Relaxed point defects in W2Se13Bi3Al3 (P312)

Each is one defect in a periodic cell, named by the atoms that it adds and removes. Nearby atoms may have rearranged, and its site needn't be the most stable one. Unless it was free, the lattice is the bulk crystal's, which may come from another functional.

W in place of one Al atom (Al17Bi18Se78W13, charge +1, atomic moments summing to 1.7 μB), loosely relaxed in r2SCAN+rVV10:
126
Lattice="9.9943 5.7702 0 0 11.5404 0 0 0 26.6217" pbc="T T T"
W 1.671 2.882 0.005
W 4.993 2.882 0.005
W 0 5.776 0.005
W 3.332 5.77 0.006
W 6.663 5.776 0.005
W 1.662 8.653 0.005
W 5.003 8.653 0.005
W 8.324 8.653 0.005
W 0.001 11.54 0.005
W 3.332 11.546 0.005
W 6.664 11.541 0.005
W 8.334 14.422 0.004
Se 0 3.847 1.644
Se 6.663 3.847 1.644
Se 3.332 9.618 1.645
Se 1.664 0.961 1.662
Se 3.331 3.848 1.662
Se 1.666 6.732 1.662
Se 4.996 6.731 1.662
Se 8.33 6.732 1.662
Se 0 9.618 1.662
Se 6.662 9.619 1.662
Se 4.998 12.502 1.662
Se 8.327 12.502 1.662
Se 3.313 5.738 5.092
Se 6.659 7.67 5.05
Se 3.306 9.57 5.126
Se 9.989 9.586 5.12
Se 6.654 11.511 5.1
Se 3.32 13.426 5.102
Se 9.983 13.421 5.115
Se 6.66 15.346 5.118
Se 9.976 17.258 5.101
Bi 5.544 5.751 6.736
Bi 2.212 3.814 6.802
Bi 2.201 7.655 6.832
Bi 8.864 7.657 6.754
Bi 5.552 9.575 6.757
Bi 2.204 11.507 6.805
Bi 8.872 11.509 6.829
Bi 5.544 13.427 6.806
Bi 8.88 15.343 6.832
Se 1.113 1.922 8.933
Se 4.455 3.862 8.945
Se 1.103 5.745 8.947
Se 7.78 5.76 8.932
Se 4.438 7.696 8.933
Se 1.115 9.609 8.93
Se 7.771 9.605 8.919
Se 4.435 11.537 8.934
Se 7.759 13.445 8.943
W 3.334 1.926 10.48
Al 9.929 5.768 10.549
Al 3.361 9.56 10.548
Al 9.937 9.633 10.543
Al 6.709 11.497 10.545
Al 6.695 3.911 10.55
Al 3.372 5.829 10.554
Al 0.005 7.696 10.6
Al 6.666 7.701 10.596
Se 2.238 3.84 11.677
Se 8.888 7.706 11.734
Se 5.56 9.629 11.734
Se 2.222 11.546 11.677
Se 5.541 13.474 11.676
Se 5.562 5.785 11.75
Se 2.225 7.695 11.752
Se 8.888 11.545 11.752
Se 8.885 15.39 11.75
Se 1.115 1.923 14.889
Se 4.44 3.844 14.888
Se 1.114 5.764 14.891
Se 7.774 5.773 14.902
Se 4.443 7.695 14.9
Se 1.112 9.622 14.893
Se 7.773 9.618 14.901
Se 4.439 11.544 14.891
Se 7.765 13.464 14.89
Al 0.004 0.005 16.063
Al 3.332 1.927 16.062
Al 0.002 3.847 16.065
Al 6.662 3.849 16.064
Al 3.333 5.772 16.062
Al -0.001 7.696 16.055
Al 6.663 7.699 16.065
Al 3.332 9.622 16.065
Al 6.661 11.544 16.063
Se 2.219 3.844 17.688
Se 5.55 5.76 17.692
Se 2.22 7.694 17.69
Se 8.892 7.696 17.694
Se 5.547 9.619 17.693
Se 2.223 11.535 17.691
Se 8.887 11.538 17.689
Se 5.554 13.465 17.69
Se 8.882 15.381 17.688
Bi 1.127 1.95 19.809
Bi 4.447 3.875 19.809
Bi 1.122 5.804 19.805
Bi 7.786 5.802 19.801
Bi 4.456 7.72 19.801
Bi 1.116 9.647 19.806
Bi 7.78 9.649 19.805
Bi 4.453 11.575 19.81
Bi 7.789 13.49 19.806
Se 0.008 0.03 21.509
Se 3.344 1.951 21.519
Se 0.01 3.875 21.487
Se 6.675 3.877 21.485
Se 3.342 5.802 21.509
Se 0.012 7.721 21.512
Se 6.675 7.721 21.508
Se 3.343 9.644 21.486
Se 6.673 11.57 21.511
Se 1.664 0.962 24.969
Se 0 3.847 24.985
Se 3.331 3.849 24.969
Se 6.662 3.847 24.985
Se 1.667 6.731 24.969
Se 4.996 6.732 24.969
Se 8.329 6.731 24.969
Se 0 9.618 24.969
Se 3.331 9.617 24.985
Se 6.663 9.619 24.969
Se 4.998 12.502 24.968
Se 8.328 12.502 24.968

W in place of one Bi atom (Al18Bi17Se78W13, charge +1, atomic moments summing to 1.8 μB), loosely relaxed in r2SCAN+rVV10:
126
Lattice="9.9943 5.7702 0 0 11.5404 0 0 0 26.6217" pbc="T T T"
W 0.002 0.002 0.031
W 1.672 2.881 0.029
W 4.992 2.883 0.028
W -0.001 5.777 0.026
W 3.332 5.768 0.03
W 6.664 5.778 0.027
W 1.663 8.655 0.034
W 4.999 8.653 0.033
W 8.323 8.652 0.027
W 3.331 11.543 0.036
W 6.662 11.542 0.03
W 8.335 14.424 0.029
Se 1.664 0.963 1.69
Se -0.001 3.848 1.661
Se 3.331 3.845 1.687
Se 6.662 3.849 1.661
Se 1.665 6.73 1.683
Se 4.995 6.73 1.684
Se 8.331 6.732 1.686
Se -0.001 9.621 1.688
Se 3.332 9.616 1.683
Se 6.662 9.62 1.683
Se 4.997 12.504 1.688
Se 8.327 12.503 1.683
Se 3.318 5.763 5.041
Se 6.663 7.679 5.029
Se 6.647 11.528 5.049
Se 0.007 3.82 5.074
Se 9.99 13.451 5.059
Se 6.669 15.366 5.07
Se 3.197 9.8 5.31
Se 0.226 11.508 5.306
Se 3.22 13.256 5.322
Bi 5.541 5.75 6.711
Bi 5.54 9.602 6.75
Bi 8.873 11.513 6.734
Bi 2.21 3.833 6.783
Bi 2.198 7.676 6.775
Bi 8.887 7.666 6.762
Bi 5.561 13.433 6.786
Bi 8.89 15.347 6.794
W 2.219 11.54 6.98
Se 1.243 1.751 8.669
Se 1.22 9.826 8.659
Se 4.221 11.571 8.661
Se 4.459 3.872 8.862
Se 1.064 5.786 8.937
Se 7.778 5.78 8.875
Se 4.443 7.714 8.878
Se 7.809 13.435 8.937
Se 7.8 9.671 8.952
Al 3.328 13.451 10.424
Al 3.332 5.753 10.507
Al 6.665 7.689 10.514
Al 3.346 9.576 10.467
Al 6.654 15.378 10.504
Al 9.97 17.295 10.459
Al 9.921 9.711 10.65
Al 6.789 11.514 10.658
Al 9.935 13.35 10.66
Se 2.208 3.797 11.628
Se 2.217 11.515 11.58
Se 5.523 13.423 11.625
Se 8.907 15.38 11.646
Se 5.55 5.762 11.678
Se 2.21 7.705 11.651
Se 8.914 7.68 11.652
Se 5.536 9.629 11.661
Se 8.887 11.536 11.928
Se 1.111 1.916 14.895
Se 4.44 3.841 14.894
Se 1.114 5.767 14.908
Se 7.773 5.767 14.896
Se 4.439 7.691 14.895
Se 1.11 9.615 14.898
Se 7.77 9.611 14.904
Se 4.436 11.537 14.896
Se 7.769 13.465 14.906
Al 0 0 16.064
Al 3.331 1.923 16.063
Al 0.002 3.842 16.07
Al 6.658 3.852 16.069
Al 3.339 5.769 16.066
Al 0 7.696 16.07
Al 6.659 7.689 16.064
Al 3.331 9.616 16.067
Al 6.658 11.54 16.068
Se 2.217 3.841 17.698
Se 5.552 5.762 17.698
Se 2.223 7.693 17.7
Se 8.886 7.692 17.697
Se 5.549 9.613 17.695
Se 2.221 11.533 17.7
Se 8.884 11.533 17.699
Se 5.553 13.461 17.699
Se 8.881 15.384 17.699
Bi 1.125 1.949 19.812
Bi 4.447 3.873 19.814
Bi 1.121 5.801 19.814
Bi 7.785 5.802 19.816
Bi 4.457 7.72 19.816
Bi 1.115 9.644 19.815
Bi 7.778 9.645 19.816
Bi 4.454 11.571 19.813
Bi 7.789 13.488 19.814
Se 0.009 0.029 21.52
Se 3.343 1.949 21.522
Se 0.009 3.874 21.498
Se 6.672 3.873 21.497
Se 3.341 5.798 21.52
Se 0.01 7.718 21.525
Se 6.674 7.719 21.526
Se 3.341 9.643 21.499
Se 6.673 11.569 21.521
Se 0 3.846 25.008
Se 3.331 3.849 24.992
Se 6.662 3.848 25.009
Se 1.667 6.734 24.995
Se 4.995 6.734 24.994
Se 8.33 6.732 24.992
Se 0.002 9.62 24.996
Se 3.33 9.618 25.014
Se 6.66 9.619 24.995
Se 1.667 12.5 24.996
Se 4.995 12.5 24.996
Se 8.325 12.503 24.992

Se in place of one Al atom (Al41Bi42Se183W28, charge +1), relaxed in r2SCAN+rVV10:
294
Lattice="13.3257 11.5404 0 -3.3314 17.3106 0 0 0 26.6217" pbc="T T T"
W -0.001 0 0.003
W 1.671 2.882 0.003
W -0.001 5.776 0.001
W 3.331 5.77 0.001
W 6.663 5.776 0.001
W -1.661 8.652 0.001
W 1.66 8.652 0
W 5.002 8.652 0
W 8.323 8.652 0.001
W 0 11.54 0.001
W 3.331 11.547 -0.001
W 6.662 11.54 0.001
W 9.994 11.547 0.003
W -1.671 14.422 0.003
W 1.67 14.423 0.001
W 4.991 14.422 0
W 8.333 14.422 0.002
W 11.655 14.423 0.003
W 0 17.316 0.003
W 3.331 17.311 0.001
W 6.663 17.316 0.001
W 9.993 17.31 0.002
W 1.66 20.192 0.002
W 5.002 20.192 0.002
W 8.323 20.193 0.002
W 6.662 23.08 0.002
W 9.994 23.087 0.002
W 8.333 25.962 0.003
Se 0 3.847 1.641
Se 3.331 9.617 1.637
Se 9.993 9.616 1.641
Se 0 15.386 1.641
Se 6.662 15.386 1.639
Se 3.331 21.157 1.64
Se 9.994 21.156 1.64
Se 3.332 3.848 1.658
Se 1.666 6.731 1.657
Se 4.996 6.731 1.656
Se 0 9.616 1.656
Se 6.662 9.617 1.657
Se -1.664 12.5 1.658
Se 1.664 12.501 1.657
Se 4.997 12.501 1.656
Se 8.326 12.5 1.658
Se 11.661 12.501 1.659
Se 3.331 15.388 1.657
Se 9.993 15.388 1.658
Se -1.667 18.271 1.659
Se 1.667 18.271 1.658
Se 4.996 18.27 1.658
Se 8.329 18.272 1.658
Se 11.658 18.271 1.657
Se 6.662 21.157 1.658
Se 4.998 24.041 1.657
Se 8.327 24.04 1.658
Se 9.993 26.927 1.659
Se 3.336 5.78 5.046
Se -0.002 11.508 5.044
Se 6.627 11.535 5.046
Se -0.01 3.823 5.106
Se -0.018 7.662 5.066
Se 6.674 7.689 5.066
Se 3.322 9.606 5.083
Se 9.995 9.616 5.109
Se 13.314 11.531 5.054
Se 3.306 13.472 5.063
Se 9.993 13.456 5.077
Se -0.024 15.385 5.108
Se 6.664 15.384 5.103
Se 3.322 17.301 5.08
Se 9.982 17.304 5.078
Se -0.015 19.216 5.077
Se 6.653 19.224 5.076
Se 3.32 21.135 5.106
Se 9.974 21.154 5.106
Se 6.652 23.068 5.078
Se 9.979 25.004 5.079
Bi 2.234 3.86 6.774
Bi 5.548 5.779 6.765
Bi 2.215 7.684 6.766
Bi -1.108 9.593 6.764
Bi 5.542 9.612 6.769
Bi 2.208 11.528 6.764
Bi 8.841 11.542 6.775
Bi -1.113 13.422 6.774
Bi 12.203 13.444 6.767
Bi 5.522 13.453 6.761
Bi 2.213 15.383 6.787
Bi 8.878 15.384 6.787
Bi -1.131 17.308 6.769
Bi 5.54 17.309 6.787
Bi 12.198 17.302 6.786
Bi 2.211 19.218 6.788
Bi 8.867 19.22 6.788
Bi 5.55 21.145 6.787
Bi 8.867 23.074 6.789
Bi 5.545 24.988 6.786
Bi 8.883 26.923 6.771
Se 1.166 2.03 8.905
Se 1.105 5.775 8.895
Se 4.429 7.685 8.889
Se 1.108 9.61 8.889
Se 7.752 9.6 8.894
Se 4.435 11.524 8.889
Se 10.965 11.528 8.901
Se 1.115 13.443 8.896
Se 7.738 13.466 8.898
Se -2.161 15.263 8.905
Se 11.116 15.344 8.919
Se 4.423 15.38 8.898
Se 1.063 17.296 8.917
Se 7.767 17.29 8.905
Se 4.425 19.224 8.905
Se 11.099 19.215 8.898
Se 1.125 21.162 8.899
Se 7.772 21.154 8.905
Se 11.099 23.041 8.899
Se 4.441 23.076 8.899
Se 7.783 25.029 8.919
Al 0.046 3.873 10.477
Al -0.004 7.677 10.54
Al 6.66 7.691 10.54
Al 3.323 9.609 10.531
Al 9.93 9.636 10.477
Al 9.926 13.43 10.476
Al 3.315 13.455 10.54
Al -0.004 15.315 10.475
Al 6.651 15.378 10.544
Al 3.317 17.299 10.541
Al 9.991 17.295 10.542
Al -0.002 19.29 10.479
Al 9.987 21.146 10.544
Al 3.325 21.15 10.543
Al 6.657 23.078 10.543
Al 10.038 24.956 10.479
Al 3.337 5.777 10.554
Al 0 11.511 10.554
Al 6.633 11.534 10.552
Al 6.654 19.224 10.556
Se 13.316 11.531 10.668
Se 2.227 3.858 11.718
Se 5.559 5.77 11.708
Se 2.214 7.692 11.704
Se 8.894 7.703 11.702
Se -1.117 9.592 11.708
Se 5.539 9.604 11.704
Se 2.22 11.528 11.705
Se 8.854 11.534 11.714
Se -1.107 13.434 11.717
Se 5.531 13.461 11.708
Se 2.189 15.385 11.702
Se 8.89 15.363 11.703
Se 5.541 17.3 11.708
Se 12.215 17.277 11.702
Se 2.194 19.219 11.701
Se 8.88 19.222 11.707
Se 5.546 21.152 11.707
Se 8.882 23.092 11.703
Se 12.187 13.489 11.795
Se -1.076 17.303 11.795
Se 8.857 26.883 11.797
Se 1.108 1.921 14.936
Se 4.441 3.847 14.924
Se 1.11 5.77 14.925
Se 4.441 7.694 14.924
Se 1.109 9.616 14.924
Se 7.771 9.619 14.923
Se 4.439 11.541 14.924
Se 11.104 11.541 14.935
Se 1.107 13.463 14.924
Se 7.771 13.464 14.923
Se -2.224 15.388 14.935
Se 4.438 15.387 14.921
Se 11.109 15.376 14.919
Se 1.095 17.311 14.92
Se 7.772 17.31 14.92
Se 4.439 19.234 14.92
Se 11.104 19.232 14.921
Se 7.772 21.158 14.92
Se 4.441 23.083 14.921
Se 11.103 23.08 14.924
Se 7.778 25.015 14.918
Al -0.001 0 16.111
Al 0.002 3.85 16.1
Al 3.332 5.771 16.087
Al 0 7.693 16.086
Al 6.663 7.695 16.086
Al 3.33 9.617 16.091
Al 9.989 9.618 16.1
Al -0.002 11.539 16.087
Al 6.661 11.542 16.087
Al 3.329 13.464 16.086
Al 9.988 13.464 16.096
Al 0 15.383 16.1
Al 6.661 15.389 16.09
Al 3.329 17.31 16.083
Al 9.994 17.31 16.083
Al 0.001 19.239 16.097
Al 6.662 19.235 16.086
Al 3.332 21.158 16.09
Al 9.992 21.157 16.09
Al 6.662 23.082 16.083
Al 9.995 25.001 16.096
Se 2.216 3.849 17.728
Se 5.555 5.766 17.726
Se 2.223 7.698 17.727
Se 8.892 7.699 17.718
Se -1.117 9.619 17.726
Se 5.549 9.619 17.727
Se 2.222 11.538 17.727
Se 8.885 11.538 17.727
Se -1.108 13.469 17.728
Se 5.556 13.471 17.726
Se 12.218 13.468 17.731
Se 2.214 15.394 17.719
Se 8.884 15.39 17.718
Se -1.11 17.308 17.731
Se 5.554 17.308 17.723
Se 12.214 17.303 17.719
Se 2.222 19.235 17.719
Se 8.886 19.24 17.723
Se 5.547 21.159 17.723
Se 8.882 23.082 17.718
Se 8.879 26.93 17.73
Bi 1.117 1.917 19.849
Bi 4.436 3.845 19.842
Bi 1.114 5.778 19.844
Bi 4.447 7.688 19.841
Bi 1.107 9.617 19.841
Bi 7.768 9.614 19.843
Bi -2.217 11.547 19.843
Bi 4.447 11.546 19.841
Bi 1.119 13.458 19.844
Bi 7.78 13.458 19.842
Bi -2.226 15.387 19.849
Bi 4.438 15.386 19.842
Bi 11.1 15.387 19.847
Bi 1.115 17.316 19.847
Bi 7.778 17.317 19.84
Bi 4.447 19.228 19.84
Bi 11.111 19.229 19.84
Bi 7.768 21.156 19.84
Bi 4.446 23.087 19.842
Bi 7.779 24.998 19.847
Bi 11.11 11.546 19.851
Se 0.002 3.849 21.524
Se 3.332 5.768 21.548
Se 3.334 9.618 21.52
Se 9.995 9.615 21.524
Se 0.001 11.543 21.548
Se 6.667 11.541 21.547
Se 0.004 15.387 21.523
Se 6.663 15.388 21.518
Se 6.665 19.234 21.549
Se 3.334 21.16 21.518
Se 9.997 21.156 21.518
Se 0.002 0 21.558
Se 0.001 7.695 21.553
Se 6.664 7.693 21.553
Se 3.335 13.464 21.553
Se 9.995 13.465 21.557
Se 3.335 17.312 21.55
Se 9.994 17.312 21.55
Se 0.003 19.235 21.556
Se 6.665 23.079 21.551
Se 9.996 25.003 21.557
Se 0 3.845 24.985
Se 3.331 3.847 24.967
Se 1.666 6.729 24.965
Se 4.996 6.73 24.965
Se -0.001 9.617 24.965
Se 3.331 9.616 24.983
Se 6.664 9.617 24.965
Se 9.994 9.617 24.985
Se -1.665 12.501 24.967
Se 1.663 12.502 24.965
Se 4.998 12.501 24.965
Se 8.327 12.501 24.967
Se 11.661 12.501 24.968
Se -0.001 15.387 24.985
Se 3.331 15.389 24.966
Se 6.663 15.387 24.984
Se 9.994 15.387 24.967
Se -1.667 18.271 24.968
Se 1.666 18.271 24.967
Se 4.996 18.271 24.966
Se 8.329 18.271 24.966
Se 11.658 18.271 24.966
Se 3.331 21.156 24.984
Se 6.662 21.157 24.966
Se 9.993 21.157 24.984
Se 4.998 24.041 24.966
Se 8.327 24.042 24.967
Se 9.994 26.928 24.968
